Relaxed structures from a DFT study of Ta on Cu's site at the 1/2⟨110⟩ edge dislocation in Cu (Fm-3m)

They can include metastable forms and reference structures, such as a clean host or a free molecule. Learned potentials proposed many of the starting structures, and made any amorphous part.

The defect in the dipole's cell (Cu743Ta), relaxed in PBEsol with the first 504 atoms held:
744
Lattice="39.2928 0 0 0.0652 24.6673 2.1821 0 0 8.7284" pbc="T T T"
Cu 5.089 1.185 0.643
Cu 7.713 1.241 0.63
Cu 12.999 1.242 0.629
Cu 15.63 1.194 0.639
Cu 10.354 1.254 0.627
Cu 18.799 7.198 0.646
Cu 23.487 0.863 0.704
Cu 20.872 0.974 0.684
Cu 18.251 1.096 0.66
Cu 4.413 7.314 0.707
Cu 16.393 7.328 0.745
Cu 6.801 7.376 0.841
Cu 14.007 7.36 0.882
Cu 9.194 7.347 0.952
Cu 11.606 7.337 0.968
Cu 11.69 3.262 1.247
Cu 1.09 3.043 1.344
Cu 19.637 3.057 1.338
Cu 3.714 3.163 1.313
Cu 6.355 3.248 1.277
Cu 14.358 3.248 1.267
Cu 17.007 3.177 1.303
Cu 9.016 3.266 1.251
Cu 25.071 9.005 1.345
Cu 27.552 8.967 1.328
Cu 30.038 8.955 1.322
Cu 32.524 8.962 1.328
Cu 35.009 8.998 1.342
Cu 27.433 2.8 1.384
Cu 22.25 2.94 1.364
Cu 24.846 2.852 1.379
Cu 22.6 9.085 1.366
Cu 37.483 9.075 1.36
Cu 0.648 9.191 1.385
Cu 20.147 9.207 1.397
Cu 3.089 9.328 1.43
Cu 17.708 9.346 1.448
Cu 22.742 15.31 1.433
Cu 5.526 9.432 1.498
Cu 15.269 9.433 1.52
Cu 20.303 15.45 1.482
Cu 5.437 15.64 1.531
Cu 15.375 15.643 1.532
Cu 17.848 15.568 1.511
Cu 7.921 15.679 1.546
Cu 12.893 15.679 1.548
Cu 10.399 9.442 1.607
Cu 12.832 9.444 1.587
Cu 7.966 9.455 1.571
Cu 10.407 15.689 1.554
Cu 10.356 5.27 1.825
Cu 13.034 5.269 1.841
Cu 4.961 5.233 1.935
Cu 15.742 5.24 1.909
Cu 7.671 5.276 1.856
Cu 21.044 5.02 2.031
Cu 38.989 5.01 2.039
Cu 2.3 5.124 2.001
Cu 18.425 5.138 1.986
Cu 28.745 4.833 2.072
Cu 31.298 4.831 2.073
Cu 23.625 4.925 2.056
Cu 26.189 4.862 2.068
Cu 33.853 4.858 2.071
Cu 36.414 4.918 2.061
Cu 23.883 11.112 2.106
Cu 26.346 11.054 2.075
Cu 21.429 11.22 2.137
Cu 24.061 17.325 2.143
Cu 1.818 11.341 2.164
Cu 18.982 11.357 2.171
Cu 4.266 11.46 2.203
Cu 6.72 11.522 2.248
Cu 16.533 11.468 2.212
Cu 21.652 17.459 2.234
Cu 24.803 23.457 2.235
Cu 22.181 23.559 2.213
Cu 19.561 23.681 2.189
Cu 3.9 23.779 2.171
Cu 16.947 23.789 2.17
Cu 6.506 23.856 2.16
Cu 9.114 23.892 2.158
Cu 11.727 23.894 2.159
Cu 14.338 23.862 2.16
Cu 9.175 11.532 2.286
Cu 11.625 11.528 2.291
Cu 14.078 11.518 2.26
Cu 19.193 17.585 2.266
Cu 6.636 17.729 2.274
Cu 14.188 17.732 2.275
Cu 16.699 17.677 2.273
Cu 9.154 17.755 2.276
Cu 11.671 17.755 2.277
Cu 3.779 1.138 2.835
Cu 6.399 1.22 2.817
Cu 14.316 1.224 2.814
Cu 16.941 1.15 2.831
Cu 9.031 1.251 2.81
Cu 11.678 1.251 2.809
Cu 24.998 6.94 2.784
Cu 27.512 6.899 2.781
Cu 30.03 6.886 2.78
Cu 32.547 6.896 2.782
Cu 35.064 6.934 2.784
Cu 22.495 7.017 2.787
Cu 37.572 7.008 2.784
Cu 0.765 7.115 2.794
Cu 20.02 7.13 2.805
Cu 3.209 7.248 2.841
Cu 25.143 13.148 2.826
Cu 24.791 0.82 2.893
Cu 22.18 0.915 2.877
Cu 19.562 1.036 2.854
Cu 17.591 7.269 2.869
Cu 22.69 13.235 2.871
Cu 20.244 13.369 2.907
Cu 17.794 13.494 2.938
Cu 5.608 7.36 2.953
Cu 15.2 7.36 2.996
Cu 5.47 13.57 2.965
Cu 7.936 13.607 2.993
Cu 10.403 13.612 3.007
Cu 12.869 13.604 2.997
Cu 15.334 13.572 2.97
Cu 20.692 19.578 3.042
Cu 18.099 19.684 3.009
Cu 5.306 19.753 2.991
Cu 7.864 19.8 2.985
Cu 10.417 19.815 2.985
Cu 12.971 19.803 2.987
Cu 15.529 19.76 2.993
Cu 12.81 7.347 3.118
Cu 7.995 7.365 3.088
Cu 23.334 19.458 3.099
Cu 10.399 7.336 3.155
Cu 7.683 3.263 3.444
Cu 10.353 3.264 3.428
Cu 13.026 3.259 3.437
Cu 20.946 2.996 3.534
Cu 2.4 3.104 3.512
Cu 18.324 3.12 3.504
Cu 5.032 3.214 3.477
Cu 15.685 3.222 3.467
Cu 23.833 9.04 3.537
Cu 26.311 8.982 3.518
Cu 28.795 8.958 3.506
Cu 31.281 8.956 3.506
Cu 33.767 8.975 3.517
Cu 36.248 9.031 3.533
Cu 26.14 2.821 3.565
Cu 23.549 2.892 3.555
Cu 21.371 9.142 3.562
Cu 38.715 9.129 3.553
Cu 1.87 9.259 3.587
Cu 18.926 9.278 3.602
Cu 4.307 9.389 3.643
Cu 23.96 15.253 3.582
Cu 21.523 15.38 3.643
Cu 14.05 9.445 3.74
Cu 16.489 9.4 3.664
Cu 6.747 9.452 3.719
Cu 19.077 15.513 3.68
Cu 4.199 15.605 3.705
Cu 16.613 15.611 3.704
Cu 6.678 15.664 3.721
Cu 9.164 15.687 3.733
Cu 11.65 15.686 3.735
Cu 14.135 15.665 3.723
Cu 22.108 21.536 3.732
Cu 19.487 21.659 3.703
Cu 6.545 21.821 3.673
Cu 14.296 21.827 3.674
Cu 16.885 21.76 3.683
Cu 9.128 21.856 3.671
Cu 11.711 21.858 3.672
Cu 9.183 9.448 3.778
Cu 11.615 9.441 3.786
Cu 9.018 5.274 4.016
Cu 11.693 5.269 4.009
Cu 17.093 5.196 4.133
Cu 6.315 5.265 4.074
Cu 14.385 5.262 4.051
Cu 24.909 4.889 4.246
Cu 35.132 4.884 4.25
Cu 22.338 4.968 4.228
Cu 37.699 4.961 4.234
Cu 0.993 5.065 4.204
Cu 19.741 5.077 4.194
Cu 3.622 5.183 4.154
Cu 27.579 11.041 4.244
Cu 27.468 4.844 4.253
Cu 30.021 4.828 4.255
Cu 32.575 4.841 4.255
Cu 25.114 11.077 4.273
Cu 22.654 11.16 4.304
Cu 20.205 11.288 4.336
Cu 5.203 23.822 4.347
Cu 15.642 23.831 4.346
Cu 7.809 23.879 4.34
Cu 10.42 23.897 4.341
Cu 13.033 23.882 4.341
Cu 3.041 11.406 4.365
Cu 17.758 11.419 4.373
Cu 5.492 11.499 4.407
Cu 15.305 11.501 4.418
Cu 22.862 17.388 4.38
Cu 20.428 17.526 4.438
Cu 23.492 23.503 4.407
Cu 20.87 23.62 4.383
Cu 18.253 23.739 4.361
Cu 7.948 11.531 4.452
Cu 10.4 11.53 4.475
Cu 12.851 11.526 4.461
Cu 17.949 17.636 4.453
Cu 5.379 17.704 4.455
Cu 7.895 17.745 4.457
Cu 12.93 17.747 4.459
Cu 15.445 17.709 4.456
Cu 10.413 17.758 4.459
Cu 20.872 0.974 5.048
Cu 18.251 1.096 5.024
Cu 5.089 1.185 5.007
Cu 7.713 1.241 4.994
Cu 12.999 1.242 4.993
Cu 15.63 1.194 5.003
Cu 10.354 1.254 4.991
Cu 26.254 6.915 4.964
Cu 28.771 6.889 4.962
Cu 31.288 6.888 4.963
Cu 33.806 6.911 4.966
Cu 23.744 6.974 4.967
Cu 36.32 6.966 4.966
Cu 21.253 7.069 4.975
Cu 38.819 7.058 4.969
Cu 1.993 7.179 4.992
Cu 18.799 7.198 5.011
Cu 23.916 13.183 5.031
Cu 23.487 0.863 5.068
Cu 4.413 7.314 5.071
Cu 16.393 7.328 5.109
Cu 21.467 13.3 5.072
Cu 19.02 13.436 5.105
Cu 4.239 13.533 5.133
Cu 16.565 13.54 5.136
Cu 6.801 7.376 5.206
Cu 14.007 7.36 5.246
Cu 6.703 13.594 5.162
Cu 9.17 13.612 5.185
Cu 11.636 13.61 5.187
Cu 14.101 13.593 5.167
Cu 22.005 19.517 5.248
Cu 19.391 19.634 5.205
Cu 16.812 19.727 5.182
Cu 6.586 19.781 5.169
Cu 9.141 19.811 5.166
Cu 11.694 19.812 5.167
Cu 14.249 19.785 5.171
Cu 9.194 7.347 5.316
Cu 11.606 7.337 5.332
Cu 6.355 3.248 5.641
Cu 14.358 3.248 5.632
Cu 9.016 3.266 5.615
Cu 11.69 3.262 5.612
Cu 27.433 2.8 5.749
Cu 22.25 2.94 5.728
Cu 24.846 2.852 5.743
Cu 1.09 3.043 5.708
Cu 19.637 3.057 5.702
Cu 3.714 3.163 5.677
Cu 17.007 3.177 5.668
Cu 25.071 9.005 5.709
Cu 27.552 8.967 5.693
Cu 30.038 8.955 5.686
Cu 32.524 8.962 5.692
Cu 35.009 8.998 5.707
Cu 22.6 9.085 5.73
Cu 37.483 9.075 5.724
Cu 0.648 9.191 5.75
Cu 20.147 9.207 5.761
Cu 3.089 9.328 5.794
Cu 17.708 9.346 5.812
Cu 22.742 15.31 5.798
Cu 20.303 15.45 5.846
Cu 5.526 9.432 5.862
Cu 15.269 9.433 5.884
Cu 7.966 9.455 5.936
Cu 5.437 15.64 5.896
Cu 15.375 15.643 5.896
Cu 17.848 15.568 5.875
Cu 7.921 15.679 5.91
Cu 10.407 15.689 5.918
Cu 12.893 15.679 5.912
Cu 23.424 21.477 5.933
Cu 20.795 21.598 5.898
Cu 18.184 21.713 5.874
Cu 5.251 21.791 5.859
Cu 7.837 21.843 5.854
Cu 13.003 21.847 5.855
Cu 15.589 21.798 5.86
Cu 10.42 21.861 5.854
Cu 10.399 9.442 5.971
Cu 12.832 9.444 5.951
Cu 7.671 5.276 6.22
Cu 10.356 5.27 6.189
Cu 13.034 5.268 6.205
Cu 18.425 5.138 6.35
Cu 4.961 5.233 6.299
Cu 15.742 5.24 6.273
Cu 28.745 4.833 6.436
Cu 31.298 4.831 6.437
Cu 23.625 4.925 6.421
Cu 26.189 4.862 6.432
Cu 33.853 4.858 6.435
Cu 36.414 4.918 6.425
Cu 21.044 5.02 6.395
Cu 38.989 5.01 6.403
Cu 2.3 5.124 6.365
Cu 26.346 11.054 6.439
Cu 23.883 11.112 6.471
Cu 21.429 11.22 6.501
Cu 1.818 11.341 6.528
Cu 18.982 11.357 6.535
Cu 24.061 17.325 6.507
Cu 3.9 23.779 6.536
Cu 16.947 23.789 6.534
Cu 6.506 23.856 6.524
Cu 9.114 23.892 6.523
Cu 11.727 23.894 6.523
Cu 14.338 23.862 6.525
Cu 4.266 11.46 6.567
Cu 6.72 11.522 6.612
Cu 9.175 11.532 6.65
Cu 14.078 11.518 6.624
Cu 16.533 11.468 6.577
Cu 21.652 17.459 6.599
Cu 19.193 17.585 6.631
Cu 6.636 17.729 6.638
Cu 14.188 17.732 6.639
Cu 16.699 17.677 6.637
Cu 9.154 17.755 6.641
Cu 11.671 17.755 6.642
Cu 24.803 23.457 6.599
Cu 22.181 23.559 6.577
Cu 19.561 23.681 6.553
Cu 11.625 11.528 6.655
Cu 24.998 6.94 7.148
Cu 27.512 6.899 7.145
Cu 30.03 6.886 7.144
Cu 32.547 6.896 7.146
Cu 35.064 6.934 7.148
Cu 37.572 7.008 7.148
Cu 22.18 0.915 7.241
Cu 19.562 1.036 7.218
Cu 3.779 1.138 7.199
Cu 6.399 1.22 7.181
Cu 14.316 1.224 7.178
Cu 16.941 1.15 7.195
Cu 9.031 1.251 7.173
Cu 11.678 1.251 7.173
Cu 22.495 7.017 7.151
Cu 0.765 7.115 7.157
Cu 20.02 7.13 7.168
Cu 3.209 7.248 7.204
Cu 17.591 7.269 7.233
Cu 25.143 13.148 7.19
Cu 22.69 13.235 7.235
Cu 24.791 0.82 7.256
Cu 5.608 7.36 7.316
Cu 20.244 13.369 7.271
Cu 17.794 13.494 7.303
Cu 5.47 13.57 7.33
Cu 15.334 13.572 7.334
Cu 7.864 19.8 7.349
Cu 10.417 19.815 7.349
Cu 15.2 7.36 7.36
Cu 7.936 13.607 7.357
Cu 10.403 13.612 7.371
Cu 12.869 13.604 7.362
Cu 20.692 19.578 7.406
Cu 18.099 19.684 7.374
Cu 5.306 19.753 7.355
Cu 12.971 19.803 7.351
Cu 15.529 19.76 7.357
Cu 10.399 7.336 7.519
Cu 12.809 7.347 7.482
Cu 7.995 7.365 7.452
Cu 23.334 19.458 7.463
Cu 5.032 3.214 7.841
Cu 15.685 3.222 7.83
Cu 7.683 3.263 7.808
Cu 10.353 3.264 7.792
Cu 13.026 3.259 7.801
Cu 26.14 2.821 7.929
Cu 23.549 2.892 7.919
Cu 20.946 2.996 7.898
Cu 2.4 3.104 7.875
Cu 18.324 3.12 7.868
Cu 23.833 9.04 7.901
Cu 26.311 8.982 7.882
Cu 28.795 8.958 7.869
Cu 31.281 8.956 7.869
Cu 33.767 8.975 7.881
Cu 36.248 9.031 7.896
Cu 21.371 9.142 7.926
Cu 38.715 9.129 7.917
Cu 23.96 15.253 7.947
Cu 1.87 9.259 7.951
Cu 18.926 9.278 7.965
Cu 4.307 9.389 8.007
Cu 16.489 9.4 8.028
Cu 21.523 15.379 8.007
Cu 19.077 15.513 8.045
Cu 6.545 21.821 8.037
Cu 14.296 21.827 8.038
Cu 16.885 21.76 8.048
Cu 9.128 21.856 8.036
Cu 11.711 21.858 8.036
Cu 9.183 9.448 8.142
Cu 14.05 9.445 8.104
Cu 6.747 9.452 8.083
Cu 4.199 15.605 8.07
Cu 16.613 15.611 8.069
Cu 6.678 15.664 8.086
Cu 9.164 15.687 8.098
Cu 11.65 15.686 8.099
Cu 14.135 15.665 8.088
Cu 22.108 21.536 8.097
Cu 19.487 21.659 8.067
Cu 11.615 9.441 8.15
Cu 6.315 5.265 8.438
Cu 9.018 5.274 8.38
Cu 11.693 5.269 8.373
Cu 14.385 5.262 8.414
Cu 3.622 5.183 8.518
Cu 17.093 5.196 8.497
Cu 27.468 4.844 8.616
Cu 30.021 4.828 8.618
Cu 32.575 4.841 8.619
Cu 24.909 4.889 8.609
Cu 35.132 4.884 8.613
Cu 22.338 4.968 8.592
Cu 37.699 4.961 8.597
Cu 0.993 5.065 8.568
Cu 19.741 5.077 8.558
Cu 27.579 11.041 8.608
Cu 25.114 11.077 8.637
Cu 22.654 11.16 8.668
Cu 20.205 11.288 8.699
Cu 3.041 11.406 8.729
Cu 17.758 11.419 8.737
Cu 22.862 17.388 8.744
Cu 20.87 23.62 8.748
Cu 18.253 23.739 8.725
Cu 5.203 23.822 8.711
Cu 15.642 23.831 8.711
Cu 7.809 23.879 8.705
Cu 10.42 23.897 8.706
Cu 13.033 23.882 8.706
Cu 5.492 11.499 8.771
Cu 7.948 11.531 8.816
Cu 10.4 11.53 8.839
Cu 12.851 11.526 8.825
Cu 15.305 11.501 8.782
Cu 20.428 17.526 8.803
Cu 17.949 17.636 8.818
Cu 5.379 17.704 8.82
Cu 7.895 17.745 8.822
Cu 12.93 17.747 8.823
Cu 15.445 17.709 8.821
Cu 10.413 17.758 8.824
Cu 23.492 23.503 8.771
Cu 26.254 6.915 9.328
Cu 28.771 6.889 9.326
Cu 31.288 6.888 9.327
Cu 33.806 6.911 9.329
Cu 23.744 6.974 9.331
Cu 36.32 6.966 9.33
Cu 21.253 7.069 9.338
Cu 38.819 7.058 9.332
Cu 1.993 7.179 9.356
Cu 23.916 13.183 9.396
Cu 21.467 13.3 9.436
Cu 19.02 13.436 9.47
Cu 4.239 13.533 9.498
Cu 16.565 13.54 9.501
Cu 6.703 13.594 9.527
Cu 9.17 13.612 9.549
Cu 14.101 13.593 9.532
Cu 16.812 19.727 9.546
Cu 6.586 19.781 9.534
Cu 9.141 19.811 9.531
Cu 11.694 19.812 9.532
Cu 14.249 19.785 9.536
Cu 11.636 13.61 9.552
Cu 22.005 19.517 9.613
Cu 19.391 19.634 9.57
Cu 18.184 21.713 10.239
Cu 5.251 21.791 10.224
Cu 7.837 21.843 10.218
Cu 13.003 21.847 10.22
Cu 15.589 21.798 10.224
Cu 10.42 21.861 10.219
Cu 23.424 21.477 10.297
Cu 20.795 21.598 10.263
Cu 26.094 0.788 0.714
Cu 28.707 0.751 0.711
Cu 31.318 0.753 0.711
Cu 33.927 0.792 0.705
Cu 36.534 0.863 0.698
Cu 39.146 0.967 0.682
Cu 2.471 1.084 0.664
Cu 30.016 2.784 1.382
Cu 32.598 2.799 1.383
Cu 35.183 2.849 1.378
Cu 37.776 2.934 1.364
Cu 25.178 15.216 1.362
Cu 34.926 15.176 1.379
Cu 37.359 15.31 1.449
Cu 0.506 15.443 1.49
Cu 2.962 15.559 1.515
Cu 28.841 17.303 1.918
Cu 31.247 17.298 1.915
Cu 33.616 17.164 1.996
Cu 26.445 17.28 2.008
Cu 28.81 11.032 2.053
Cu 31.276 11.027 2.055
Cu 33.745 11.039 2.078
Cu 36.211 11.098 2.105
Cu 38.666 11.207 2.132
Cu 36.006 17.34 2.185
Cu 27.428 23.407 2.243
Cu 30.079 23.386 2.239
Cu 32.715 23.409 2.232
Cu 35.347 23.465 2.22
Cu 37.966 23.556 2.206
Cu 1.293 23.674 2.189
Cu 38.446 17.457 2.251
Cu 1.627 17.575 2.271
Cu 4.125 17.668 2.273
Cu 27.597 13.119 2.782
Cu 30.046 13.11 2.762
Cu 32.497 13.097 2.788
Cu 34.957 13.121 2.835
Cu 27.398 0.767 2.897
Cu 30.001 0.763 2.899
Cu 32.623 0.764 2.891
Cu 35.23 0.818 2.885
Cu 37.85 0.925 2.879
Cu 1.164 1.027 2.858
Cu 37.411 13.223 2.871
Cu 0.561 13.36 2.909
Cu 3.011 13.483 2.938
Cu 0.183 19.57 3.035
Cu 2.749 19.673 3.006
Cu 36.856 19.471 3.081
Ta 34.132 19.347 3.166
Cu 26.028 19.385 3.177
Cu 28.707 19.375 3.224
Cu 31.387 19.377 3.228
Cu 39.081 2.992 3.54
Cu 26.399 15.2 3.506
Cu 28.835 15.202 3.454
Cu 31.264 15.192 3.458
Cu 33.699 15.155 3.525
Cu 28.72 2.793 3.568
Cu 31.309 2.787 3.565
Cu 33.89 2.822 3.56
Cu 36.477 2.888 3.553
Cu 36.147 15.225 3.597
Cu 38.578 15.377 3.652
Cu 1.734 15.503 3.687
Cu 38.061 21.545 3.729
Cu 1.368 21.653 3.703
Cu 3.961 21.752 3.683
Cu 24.741 21.431 3.769
Cu 27.393 21.389 3.798
Cu 30.054 21.389 3.806
Cu 32.702 21.422 3.804
Cu 35.449 21.477 3.771
Cu 27.643 17.292 4.132
Cu 30.053 17.305 4.088
Cu 32.467 17.282 4.145
Cu 30.044 11.031 4.232
Cu 32.511 11.03 4.248
Cu 34.979 11.06 4.276
Cu 37.44 11.148 4.3
Cu 0.597 11.274 4.33
Cu 34.859 17.191 4.335
Cu 25.256 17.288 4.259
Cu 37.243 17.39 4.408
Cu 0.39 17.52 4.445
Cu 26.114 23.426 4.424
Cu 28.745 23.402 4.427
Cu 31.37 23.42 4.431
Cu 34.033 23.434 4.407
Cu 36.682 23.532 4.407
Cu 39.284 23.62 4.382
Cu 2.598 23.73 4.363
Cu 2.873 17.626 4.455
Cu 28.823 13.115 4.949
Cu 2.473 1.085 5.029
Cu 26.369 13.127 4.984
Cu 31.273 13.109 4.953
Cu 33.727 13.105 4.995
Cu 36.185 13.163 5.038
Cu 31.321 0.749 5.073
Cu 26.093 0.789 5.079
Cu 28.703 0.754 5.081
Cu 33.928 0.787 5.063
Cu 36.533 0.859 5.061
Cu 39.148 0.966 5.05
Cu 38.632 13.29 5.073
Cu 1.784 13.425 5.107
Cu 38.177 19.516 5.229
Cu 1.464 19.625 5.205
Cu 4.028 19.717 5.179
Cu 24.675 19.411 5.319
Cu 35.545 19.387 5.336
Cu 27.376 19.375 5.393
Cu 30.036 19.375 5.405
Cu 32.699 19.37 5.432
Cu 30.05 15.202 5.629
Cu 30.017 2.784 5.747
Cu 32.6 2.796 5.747
Cu 35.183 2.846 5.742
Cu 37.776 2.934 5.728
Cu 25.179 15.215 5.726
Cu 27.616 15.196 5.654
Cu 32.482 15.181 5.669
Cu 34.925 15.165 5.767
Cu 37.358 15.304 5.81
Cu 0.505 15.444 5.854
Cu 2.963 15.559 5.879
Cu 34.088 21.371 5.921
Cu 36.751 21.48 5.927
Cu 0.071 21.599 5.901
Cu 2.667 21.706 5.875
Cu 26.065 21.401 5.967
Cu 28.722 21.387 5.99
Cu 31.378 21.389 5.99
Cu 28.84 17.301 6.278
Cu 31.25 17.296 6.281
Cu 28.811 11.034 6.417
Cu 31.277 11.029 6.418
Cu 33.745 11.041 6.442
Cu 26.446 17.279 6.373
Cu 33.646 17.259 6.399
Cu 36.211 11.098 6.469
Cu 38.665 11.209 6.497
Cu 36.041 17.309 6.556
Cu 38.458 17.458 6.616
Cu 1.63 17.575 6.636
Cu 4.126 17.669 6.637
Cu 27.426 23.408 6.611
Cu 30.064 23.398 6.611
Cu 32.723 23.392 6.589
Cu 35.345 23.448 6.578
Cu 37.974 23.559 6.574
Cu 1.296 23.676 6.557
Cu 27.595 13.117 7.144
Cu 30.046 13.112 7.126
Cu 35.229 0.815 7.247
Cu 37.838 0.909 7.237
Cu 1.162 1.025 7.221
Cu 32.5 13.103 7.154
Cu 34.957 13.119 7.207
Cu 37.408 13.227 7.238
Cu 30.016 0.744 7.256
Cu 27.4 0.765 7.261
Cu 32.626 0.76 7.253
Cu 0.56 13.361 7.272
Cu 3.01 13.483 7.302
Cu 36.873 19.451 7.448
Cu 0.169 19.573 7.4
Cu 2.747 19.675 7.372
Cu 26.028 19.384 7.543
Cu 34.133 19.37 7.515
Cu 28.718 19.375 7.591
Cu 31.357 19.365 7.593
Cu 28.829 15.198 7.816
Cu 31.258 15.188 7.82
Cu 28.725 2.787 7.929
Cu 31.309 2.785 7.929
Cu 33.89 2.82 7.926
Cu 36.477 2.886 7.917
Cu 39.077 2.986 7.901
Cu 26.398 15.199 7.87
Cu 33.699 15.179 7.891
Cu 36.142 15.241 7.969
Cu 38.577 15.377 8.018
Cu 1.732 15.504 8.05
Cu 3.961 21.752 8.049
Cu 24.742 21.43 8.133
Cu 32.75 21.367 8.124
Cu 35.41 21.425 8.097
Cu 38.048 21.536 8.094
Cu 1.369 21.654 8.069
Cu 27.392 21.388 8.164
Cu 30.062 21.382 8.175
Cu 30.04 17.303 8.45
Cu 27.639 17.291 8.498
Cu 32.44 17.26 8.495
Cu 30.041 11.024 8.594
Cu 32.511 11.027 8.611
Cu 34.98 11.057 8.641
Cu 25.253 17.288 8.623
Cu 37.441 11.148 8.664
Cu 0.597 11.274 8.693
Cu 34.832 17.269 8.652
Cu 39.277 23.614 8.747
Cu 2.599 23.73 8.728
Cu 37.234 17.388 8.775
Cu 0.389 17.519 8.813
Cu 2.874 17.625 8.82
Cu 26.113 23.427 8.789
Cu 28.75 23.395 8.793
Cu 31.406 23.385 8.78
Cu 34.033 23.428 8.755
Cu 36.653 23.5 8.758
Cu 26.369 13.127 9.348
Cu 28.819 13.114 9.314
Cu 31.263 13.091 9.312
Cu 33.728 13.102 9.356
Cu 36.188 13.166 9.402
Cu 38.634 13.291 9.437
Cu 1.785 13.425 9.47
Cu 4.028 19.717 9.544
Cu 35.516 19.413 9.615
Cu 38.165 19.512 9.61
Cu 1.459 19.625 9.563
Cu 32.752 19.348 9.693
Cu 24.675 19.411 9.684
Cu 27.378 19.375 9.752
Cu 30.047 19.372 9.786
Cu 32.462 15.136 10.019
Cu 27.614 15.197 10.021
Cu 30.044 15.2 9.994
Cu 2.664 21.704 10.24
Cu 26.066 21.4 10.333
Cu 31.416 21.367 10.337
Cu 34.077 21.417 10.292
Cu 36.728 21.48 10.282
Cu 0.06 21.594 10.261
Cu 28.73 21.382 10.352
